Relaxed point defects in Be2Sn2As3P (C2)

Each is one defect in a periodic cell, named by the atoms that it adds and removes. Nearby atoms may have rearranged, and its site needn't be the most stable one. Unless it was free, the lattice is the bulk crystal's, which may come from another functional.

Cr in place of one Sn atom (As18Be12CrP6Sn11, atomic moments summing to 2 μB), relaxed in r2SCAN:
48
Lattice="3.7785 -8.3423 4.9836 3.7785 8.3423 4.9836 -4.9164 0 9.9768" pbc="T T T"
Be 0.575 -0.007 1.921
As 1.413 -1.443 3.459
As 3.761 7.2 4.996
Sn 1.877 -0.039 5.609
Sn 1.892 5.454 5.618
Sn 1.932 -5.642 5.685
As -0.147 1.455 6.347
Be 4.329 -2.802 6.878
Be -1.874 0.001 6.863
Be 4.385 2.769 6.883
P 2.531 -1.674 7.46
P 2.562 3.847 7.465
P 2.598 -7.167 7.619
Be 0.735 2.779 8.029
Be 0.761 -2.808 8.075
As -1.029 -1.43 8.44
As 5.049 -4.296 8.487
As 5.202 1.352 8.475
As -1.046 4.137 8.452
Cr 3.162 -5.616 9.302
Sn 3.19 -0.07 9.315
Sn 3.19 5.473 9.314
As 1.449 -3.985 9.944
As 1.315 1.643 9.941
As 1.32 7.181 9.971
Sn -0.488 -5.636 10.607
Sn -0.534 -0.075 10.612
Sn -0.547 5.475 10.629
As 3.714 -1.406 11.498
As -2.544 1.34 11.485
As 3.681 4.12 11.489
Be 1.926 -2.779 11.858
Be 1.873 2.768 11.867
P 0.099 -1.709 12.447
P 0.097 -7.277 12.461
P 0.065 3.863 12.489
Be -1.702 -2.793 13.052
Be 4.544 0.022 13.085
Be -1.749 2.762 13.077
As 2.726 1.344 13.438
Sn 0.727 -5.637 14.301
Sn 0.73 -0.101 14.316
Sn 0.731 5.502 14.31
As -1.142 -3.924 14.953
As -1.13 1.627 14.959
As 1.232 -1.457 16.498
As 1.268 4.133 16.456
Be 2.058 -0.012 18.058

Cr in place of one Sn atom (As18Be12CrP6Sn11, charge -2, atomic moments summing to 3.2 μB), relaxed in r2SCAN:
48
Lattice="3.7785 -8.3423 4.9836 3.7785 8.3423 4.9836 -4.9164 0 9.9768" pbc="T T T"
Be 0.572 -0.06 1.865
As 1.412 -1.442 3.47
As 3.776 -3.929 4.984
As 3.737 1.656 4.979
Sn 1.865 5.422 5.544
Sn 1.806 -0.012 5.645
Sn 1.967 -5.7 5.718
As -0.198 1.43 6.425
As -0.054 -4.22 6.518
Be 4.374 -2.762 6.869
Be -1.863 -0.004 6.912
Be 4.351 2.78 6.879
P 2.549 -1.673 7.447
P 2.634 -7.294 7.545
P 2.532 3.85 7.457
Be 0.711 2.74 8.037
Be 0.782 -2.79 8.128
As 5.045 -4.262 8.397
As -1.045 -1.451 8.457
As 5.19 1.366 8.465
As -1.053 4.144 8.456
Cr 3.122 -5.657 9.257
Sn 3.197 -0.081 9.314
Sn 3.193 5.46 9.314
As 1.475 -3.902 9.997
As 1.332 1.639 9.964
As 1.332 7.181 9.986
Sn -0.424 -5.577 10.608
Sn -0.533 -0.079 10.615
Sn -0.544 5.483 10.633
As 3.704 -1.432 11.494
As -2.545 1.327 11.486
Be 1.875 -2.747 11.877
Be 1.914 2.776 11.873
P 0.092 -7.265 12.463
P 0.086 -1.672 12.495
P 0.084 3.838 12.469
Be 4.582 -0.009 13.049
Be -1.716 -2.792 13.067
Be -1.781 2.812 13.057
As 2.771 1.36 13.446
Sn 0.73 -5.639 14.308
Sn 0.728 -0.022 14.32
Sn 0.73 5.466 14.31
As -1.147 7.159 14.942
As 1.238 -1.408 16.468
As 1.262 4.105 16.469
Be 2.062 0.004 18.05

Cr in place of one Sn atom (As18Be12CrP6Sn11, charge -4, atomic moments summing to 3.3 μB), relaxed in r2SCAN:
48
Lattice="3.7785 -8.3423 4.9836 3.7785 8.3423 4.9836 -4.9164 0 9.9768" pbc="T T T"
Be 0.559 -0.023 1.894
As 1.421 -1.415 3.467
As 1.316 4.031 3.452
As 3.773 -3.923 5
As 3.749 1.664 4.971
Sn 1.893 5.424 5.544
Sn 1.956 -5.718 5.734
Sn 1.823 -0.012 5.678
As -0.148 1.46 6.43
As -0.055 -4.223 6.551
Be 4.382 -2.81 6.921
Be -1.858 0.05 6.883
Be 4.327 2.78 6.868
P 2.578 -7.317 7.544
P 2.559 -1.717 7.473
P 2.528 3.836 7.459
Be 0.731 2.74 8.048
Be 0.751 -2.766 8.121
As -1.055 -1.394 8.423
As 5.196 1.376 8.414
As -1.041 4.145 8.415
Cr 3.096 -5.675 9.245
Sn 3.218 -0.088 9.313
Sn 3.209 5.457 9.32
As 1.407 -3.904 9.946
As 1.342 1.652 9.969
As 1.336 7.209 9.968
Sn -0.46 -5.556 10.584
Sn -0.53 -0.078 10.633
Sn -0.535 5.485 10.621
As 3.677 -1.476 11.503
As -2.544 1.34 11.524
Be 1.85 -2.782 11.837
Be 1.931 2.772 11.877
P 0.087 -7.253 12.435
P 0.076 -1.715 12.498
P 0.115 3.836 12.461
Be 4.558 -0.035 13.018
Be -1.731 -2.794 13.082
Be -1.737 2.823 13.055
As 2.762 1.344 13.425
Sn 0.741 -5.64 14.306
Sn 0.727 -0.047 14.332
Sn 0.743 5.491 14.308
As -1.125 7.211 14.947
As 1.235 -1.431 16.51
As 1.214 4.117 16.5
Be 2.078 0.014 18.039

Cr in place of one Sn atom (As18Be12CrP6Sn11, charge -3, atomic moments summing to 3.7 μB), relaxed in r2SCAN:
48
Lattice="3.7785 -8.3423 4.9836 3.7785 8.3423 4.9836 -4.9164 0 9.9768" pbc="T T T"
Be 0.562 -0.024 1.893
As 1.418 -1.414 3.493
As 1.319 4.037 3.451
As 3.765 -3.935 4.997
As 3.745 1.663 4.972
Sn 1.891 5.419 5.535
Sn 1.952 -5.721 5.728
Sn 1.82 -0.003 5.685
As -0.15 1.455 6.434
As -0.056 -4.212 6.521
Be 4.385 -2.81 6.911
Be -1.853 0.043 6.89
Be 4.335 2.78 6.874
P 2.581 -7.304 7.532
P 2.559 -1.711 7.464
P 2.531 3.854 7.465
Be 0.755 -2.776 8.128
Be 0.727 2.736 8.058
As -1.057 -1.41 8.439
As 5.181 1.36 8.441
As -1.053 4.136 8.445
Cr 3.111 -5.682 9.248
Sn 3.201 -0.102 9.314
Sn 3.197 5.476 9.314
As 1.422 -3.917 9.955
As 1.345 1.631 9.978
As 1.33 7.205 9.97
Sn -0.444 -5.556 10.586
Sn -0.538 -0.077 10.621
Sn -0.534 5.487 10.624
As 3.692 -1.473 11.481
As -2.541 1.345 11.501
Be 1.858 -2.781 11.84
Be 1.936 2.771 11.874
P 0.088 -7.251 12.441
P 0.084 -1.688 12.49
P 0.12 3.844 12.456
Be 4.56 -0.025 13.011
Be -1.728 -2.788 13.076
Be -1.736 2.831 13.051
As 2.764 1.348 13.44
Sn 0.722 -5.64 14.305
Sn 0.724 -0.031 14.327
Sn 0.734 5.482 14.315
As -1.13 7.194 14.956
As 1.236 -1.426 16.484
As 1.231 4.113 16.485
Be 2.069 0.007 18.045

Cr in place of one Sn atom (As18Be12CrP6Sn11, charge -1, atomic moments summing to 2.7 μB), relaxed in r2SCAN:
48
Lattice="3.7785 -8.3423 4.9836 3.7785 8.3423 4.9836 -4.9164 0 9.9768" pbc="T T T"
Be 0.576 -0.062 1.861
As 1.413 -1.442 3.465
As 3.773 -3.932 4.982
As 3.769 1.643 4.986
Sn 1.844 -0.018 5.621
Sn 1.874 5.437 5.593
Sn 1.945 -5.684 5.689
As -0.147 1.498 6.359
Be 4.338 -2.814 6.896
Be -1.855 0.033 6.864
Be 4.372 2.783 6.882
P 2.637 -7.273 7.529
P 2.537 -1.673 7.452
P 2.555 3.86 7.475
Be 0.727 2.774 8.032
Be 0.777 -2.801 8.113
As -1.026 -1.424 8.434
As 5.027 -4.325 8.49
As 5.197 1.354 8.458
As -1.047 4.152 8.46
Cr 3.058 -5.649 9.237
Sn 3.19 -0.074 9.313
Sn 3.2 5.472 9.327
As 1.322 1.643 9.946
As 1.469 -3.917 10.019
As 1.331 7.19 9.975
Sn -0.456 -5.595 10.611
Sn -0.529 -0.076 10.615
Sn -0.539 5.482 10.638
As -2.509 -4.207 11.475
As 3.702 -1.416 11.495
As -2.548 1.323 11.481
As 3.707 4.112 11.506
Be 1.886 -2.743 11.89
Be 1.89 2.762 11.874
P 0.096 -7.265 12.461
P 0.09 -1.676 12.489
P 0.068 3.841 12.477
Be -1.707 -2.785 13.067
Be 4.567 0.006 13.052
Be -1.776 2.777 13.073
As 2.753 1.349 13.45
Sn 0.734 -5.636 14.308
Sn 0.73 -0.06 14.338
Sn 0.742 5.482 14.29
As -1.146 7.157 14.938
As 1.229 -1.452 16.496
Be 2.063 -0.011 18.05

Cr in place of one Sn atom (As18Be12CrP6Sn11, charge +1, atomic moments summing to 1.4 μB), loosely relaxed in r2SCAN:
48
Lattice="3.7785 -8.3423 4.9836 3.7785 8.3423 4.9836 -4.9164 0 9.9768" pbc="T T T"
Be 0.561 -0.01 1.918
As 1.41 -1.429 3.454
As 3.752 7.206 4.998
Sn 1.881 -0.043 5.608
Sn 1.888 5.446 5.618
Sn 1.927 -5.638 5.671
As -0.134 1.464 6.349
Be 4.325 -2.794 6.861
Be -1.88 0.003 6.869
Be 4.383 2.76 6.871
P 2.531 -1.674 7.458
P 2.562 3.854 7.472
P 2.583 -7.145 7.614
Be 0.731 2.766 8.046
Be 0.762 -2.811 8.07
As -1.025 -1.429 8.442
As 5.045 -4.313 8.496
As 5.189 1.354 8.47
As -1.038 4.139 8.459
Cr 3.164 -5.624 9.306
Sn 3.184 -0.085 9.321
Sn 3.187 5.477 9.317
As 1.459 -3.998 9.942
As 1.321 1.647 9.949
As 1.321 7.199 9.976
Sn -0.492 -5.634 10.607
Sn -0.536 -0.084 10.61
Sn -0.53 5.484 10.624
As 3.717 -1.402 11.503
As -2.533 1.338 11.487
As 3.684 4.132 11.483
Be 1.932 -2.785 11.862
Be 1.889 2.76 11.861
P 0.106 -1.714 12.447
P 0.091 -7.272 12.471
P 0.077 3.874 12.482
Be -1.723 -2.788 13.043
Be 4.545 0.012 13.086
Be -1.728 2.756 13.063
As 2.719 1.342 13.448
Sn 0.727 -5.637 14.307
Sn 0.729 -0.115 14.319
Sn 0.732 5.504 14.309
As -1.14 -3.918 14.946
As -1.132 1.631 14.955
As 1.223 -1.458 16.506
As 1.262 4.137 16.456
Be 2.057 -0.024 18.059

Cr in place of one Sn atom (As18Be12CrP6Sn11, atomic moments summing to 2.2 μB), relaxed in HSE06:
48
Lattice="3.7785 -8.3423 4.9836 3.7785 8.3423 4.9836 -4.9164 0 9.9768" pbc="T T T"
Be 0.586 -0.005 1.916
As 1.408 -1.439 3.464
As 3.776 1.63 4.983
As 3.768 7.202 4.995
Sn 1.871 -0.042 5.621
Sn 1.893 5.454 5.615
Sn 1.937 -5.654 5.682
As -0.147 1.437 6.386
Be 4.334 -2.796 6.875
Be -1.885 0.002 6.864
Be 4.377 2.772 6.88
P 2.535 -1.681 7.463
P 2.555 3.851 7.465
P 2.593 -7.199 7.584
Be 0.733 2.778 8.04
Be 0.758 -2.803 8.077
As -1.038 -1.431 8.439
As 5.076 -4.276 8.469
As 5.194 1.352 8.468
As -1.051 4.134 8.451
Cr 3.169 -5.634 9.295
Sn 3.189 -0.076 9.316
Sn 3.189 5.471 9.313
As 1.323 1.643 9.949
As 1.434 -3.964 9.955
As 1.322 7.187 9.967
Sn -0.485 -5.632 10.607
Sn -0.532 -0.074 10.612
Sn -0.542 5.473 10.628
As 3.708 -1.416 11.493
As -2.537 1.345 11.489
As 3.694 4.12 11.488
Be 1.918 -2.777 11.864
Be 1.886 2.772 11.868
P 0.091 -7.27 12.463
P 0.091 -1.704 12.452
P 0.076 3.862 12.483
Be -1.709 -2.791 13.057
Be 4.54 0.016 13.074
Be -1.743 2.772 13.078
As 2.732 1.345 13.439
Sn 0.727 -5.64 14.304
Sn 0.727 -0.094 14.314
Sn 0.728 5.495 14.308
As -1.14 -3.925 14.954
As 1.237 -1.45 16.49
As 1.262 4.132 16.46
Be 2.055 -0.009 18.06

Cr in place of one Sn atom (As18Be12CrP6Sn11, charge -1, atomic moments summing to 2.7 μB), relaxed in HSE06:
48
Lattice="3.7785 -8.3423 4.9836 3.7785 8.3423 4.9836 -4.9164 0 9.9768" pbc="T T T"
Be 0.58 -0.059 1.857
As 1.409 -1.44 3.468
As 3.774 -3.938 4.984
As 3.766 1.642 4.987
Sn 1.838 -0.021 5.626
Sn 1.873 5.435 5.59
Sn 1.952 -5.695 5.687
As -0.152 1.49 6.376
Be 4.341 -2.808 6.892
Be -1.861 0.033 6.863
Be 4.365 2.785 6.882
P 2.64 -7.283 7.518
P 2.535 -1.678 7.453
P 2.547 3.862 7.475
Be 0.723 2.771 8.039
Be 0.771 -2.8 8.12
As -1.032 -1.426 8.43
As 5.052 -4.307 8.474
As 5.189 1.352 8.454
As -1.055 4.146 8.455
Cr 3.064 -5.627 9.237
Sn 3.193 -0.084 9.314
Sn 3.201 5.465 9.33
As 1.327 1.638 9.95
As 1.458 -3.898 10.032
As 1.333 7.193 9.969
Sn -0.456 -5.591 10.613
Sn -0.531 -0.08 10.614
Sn -0.535 5.477 10.631
As 3.7 -1.423 11.495
As -2.543 1.325 11.485
As 3.72 4.107 11.505
Be 1.878 -2.737 11.898
Be 1.9 2.764 11.871
P 0.093 -7.26 12.458
P 0.082 -1.67 12.495
P 0.078 3.84 12.471
Be 4.57 0.008 13.043
Be -1.714 -2.785 13.073
Be -1.768 2.782 13.074
As 2.758 1.353 13.452
Sn 0.734 -5.645 14.31
Sn 0.734 -0.056 14.336
Sn 0.74 5.477 14.288
As -1.144 7.155 14.938
As 1.235 -1.45 16.49
As 1.262 4.133 16.462
Be 2.061 -0.009 18.051

Cr in place of one Sn atom (As18Be12CrP6Sn11, charge -2, atomic moments summing to 3.3 μB), relaxed in HSE06:
48
Lattice="3.7785 -8.3423 4.9836 3.7785 8.3423 4.9836 -4.9164 0 9.9768" pbc="T T T"
Be 0.574 -0.054 1.862
As 1.406 -1.436 3.476
As 3.776 -3.934 4.985
As 3.728 1.656 4.983
Sn 1.865 5.425 5.54
Sn 1.971 -5.709 5.716
Sn 1.802 -0.02 5.655
As -0.042 -4.222 6.514
As -0.198 1.408 6.451
Be 4.381 -2.759 6.868
Be -1.87 -0.006 6.916
Be 4.343 2.781 6.883
P 2.55 -1.681 7.45
P 2.633 -7.302 7.53
P 2.522 3.856 7.455
Be 0.708 2.733 8.043
Be 0.775 -2.789 8.137
As 5.082 -4.247 8.38
As -1.06 4.138 8.449
As -1.055 -1.454 8.453
As 5.181 1.364 8.467
Cr 3.158 -5.65 9.275
Sn 3.192 -0.092 9.318
Sn 3.191 5.459 9.314
As 1.464 -3.895 10.004
As 1.336 1.636 9.968
As 1.332 7.19 9.978
Sn -0.43 -5.57 10.611
Sn -0.536 -0.081 10.613
Sn -0.543 5.479 10.626
As 3.698 -1.441 11.495
As -2.542 1.334 11.488
Be 1.864 -2.745 11.877
Be 1.928 2.777 11.868
P 0.085 -7.257 12.46
P 0.08 -1.665 12.5
P 0.098 3.836 12.459
Be 4.581 -0.005 13.034
Be -1.724 -2.789 13.073
Be -1.767 2.821 13.055
As 2.772 1.367 13.448
Sn 0.729 -5.645 14.308
Sn 0.727 -0.012 14.315
Sn 0.729 5.454 14.308
As -1.143 7.16 14.944
As 1.24 -1.401 16.455
As 1.253 4.103 16.475
Be 2.058 0.006 18.05

Cr in place of one Sn atom (As18Be12CrP6Sn11, charge +2, atomic moments summing to 2.2 μB), relaxed in HSE06:
48
Lattice="3.7785 -8.3423 4.9836 3.7785 8.3423 4.9836 -4.9164 0 9.9768" pbc="T T T"
Be 0.578 -0.023 1.91
As 1.416 -1.41 3.467
As 3.768 1.649 4.976
As 3.761 7.212 5.001
Sn 1.868 -0.037 5.628
Sn 1.892 5.443 5.606
Sn 1.938 -5.656 5.661
As -0.145 1.446 6.399
Be 4.348 -2.812 6.865
Be -1.878 -0.004 6.869
Be 4.375 2.748 6.863
P 2.534 -1.678 7.462
P 2.543 3.874 7.481
P 2.578 -7.186 7.561
Be 0.759 -2.831 8.076
Be 0.727 2.736 8.058
As -1.039 -1.431 8.438
As 5.085 -4.283 8.473
As 5.161 1.361 8.463
As -1.051 4.14 8.456
Cr 3.17 -5.645 9.295
Sn 3.181 -0.103 9.331
Sn 3.191 5.493 9.32
As 1.435 -3.969 9.952
As 1.331 1.654 9.955
As 1.319 7.224 9.972
Sn -0.494 -5.62 10.612
Sn -0.527 -0.089 10.603
Sn -0.532 5.488 10.61
As 3.711 -1.415 11.5
As -2.519 1.349 11.491
As 3.7 4.143 11.478
Be 1.924 2.751 11.849
Be 1.923 -2.811 11.858
P 0.075 -7.256 12.477
P 0.106 -1.7 12.454
P 0.097 3.888 12.465
Be -1.738 -2.799 13.06
Be 4.536 -0.004 13.069
Be -1.713 2.764 13.059
As 2.726 1.359 13.454
Sn 0.726 -5.643 14.319
Sn 0.728 -0.096 14.319
Sn 0.729 5.491 14.317
As -1.139 -3.909 14.948
As 1.214 -1.437 16.5
As 1.248 4.142 16.466
Be 2.059 -0.048 18.067

Cr in place of one Sn atom (As18Be12CrP6Sn11, charge -3, atomic moments summing to 3.8 μB), relaxed in HSE06:
48
Lattice="3.7785 -8.3423 4.9836 3.7785 8.3423 4.9836 -4.9164 0 9.9768" pbc="T T T"
Be 0.558 -0.017 1.888
As 1.365 4.061 3.43
As 1.409 -1.411 3.495
As 3.767 -3.945 4.997
As 3.739 1.66 4.981
Sn 1.884 5.421 5.533
Sn 1.956 -5.723 5.726
Sn 1.814 -0.009 5.688
As -0.043 -4.214 6.514
As -0.146 1.437 6.465
Be 4.393 -2.807 6.906
Be -1.857 0.044 6.894
Be 4.328 2.783 6.879
P 2.573 -7.316 7.515
P 2.561 -1.714 7.461
P 2.52 3.862 7.462
Be 0.75 -2.776 8.136
Be 0.726 2.727 8.07
As -1.069 -1.416 8.436
As -1.06 4.13 8.445
As 5.172 1.366 8.451
Cr 3.159 -5.675 9.252
Sn 3.199 -0.109 9.313
Sn 3.195 5.467 9.313
As 1.417 -3.909 9.958
As 1.349 1.627 9.988
As 1.334 7.207 9.964
Sn -0.449 -5.553 10.588
Sn -0.543 -0.078 10.618
Sn -0.531 5.483 10.621
As 3.68 -1.481 11.478
As -2.539 1.353 11.504
Be 1.844 -2.782 11.838
Be 1.947 2.776 11.872
P 0.081 -7.241 12.439
P 0.133 3.845 12.449
P 0.074 -1.678 12.495
Be 4.554 -0.026 13
Be -1.738 -2.787 13.081
Be -1.719 2.839 13.056
As 2.762 1.355 13.444
Sn 0.724 -5.649 14.306
Sn 0.725 -0.025 14.322
Sn 0.731 5.472 14.312
As -1.133 7.189 14.959
As 1.242 -1.421 16.468
As 1.225 4.108 16.485
Be 2.062 0.01 18.048
